Relaxed structures: F-43m BeSe(110) on P2/c GdTaO4(001)

3 cells of BeSe(110) on 2 of GdTaO4(001), with [001] along [100]; the film is strained by −0.1% and −0.3% in the plane and +0.3% along its normal. The learned potential PET-MAD placed the film on the substrate, for up to three pairs of terminations. DFT then relaxed up to 6 Å on each side of the interface, with the rest of the substrate held and the rest of the film rigid, and the same atoms of each slab alone.

The strained slab of F-43m BeSe(110) alone (30 Be and 30 Se atoms), relaxed in r2SCAN+rVV10:
60
Lattice="5.141 0 0 0 10.9234 0 0 0 30.24" pbc="T T F"
Se 0.979 1.055 6.794
Se 0.979 4.696 6.794
Se 0.979 8.337 6.794
Be 5.111 2.875 7.336
Be 5.111 6.516 7.336
Be 5.111 10.158 7.336
Be 2.18 1.055 8.671
Se 3.47 2.876 8.742
Be 2.18 4.696 8.671
Se 3.47 6.517 8.742
Be 2.18 8.337 8.671
Se 3.47 10.158 8.742
Se 0.915 1.055 10.548
Se 0.915 4.696 10.548
Se 0.915 8.338 10.548
Be 4.763 2.876 10.575
Be 4.763 6.517 10.575
Be 4.763 10.158 10.575
Be 2.188 1.055 12.379
Se 3.473 2.876 12.379
Be 2.188 4.696 12.379
Se 3.473 6.517 12.379
Be 2.188 8.338 12.379
Se 3.473 10.158 12.379
Se 0.903 1.055 14.207
Be 4.758 2.876 14.207
Se 0.903 4.696 14.207
Be 4.758 6.517 14.207
Se 0.903 8.338 14.207
Be 4.758 10.158 14.207
Be 2.188 1.055 16.034
Se 3.473 2.876 16.034
Be 2.188 4.696 16.034
Se 3.473 6.517 16.034
Be 2.188 8.338 16.034
Se 3.473 10.158 16.034
Se 0.903 1.055 17.861
Be 4.758 2.876 17.861
Se 0.903 4.696 17.861
Be 4.758 6.517 17.861
Se 0.903 8.338 17.861
Be 4.758 10.158 17.861
Be 2.194 1.054 19.663
Se 3.482 2.875 19.686
Be 2.194 4.695 19.663
Se 3.482 6.516 19.686
Be 2.194 8.336 19.663
Se 3.482 10.157 19.686
Se 0.901 1.053 21.494
Se 0.901 4.694 21.494
Se 0.901 8.335 21.494
Be 4.749 2.874 21.557
Be 4.749 6.515 21.557
Be 4.749 10.156 21.557
Be 2.559 1.052 22.892
Be 2.559 4.693 22.892
Be 2.559 8.334 22.892
Se 3.56 2.872 23.438
Se 3.56 6.513 23.438
Se 3.56 10.154 23.438
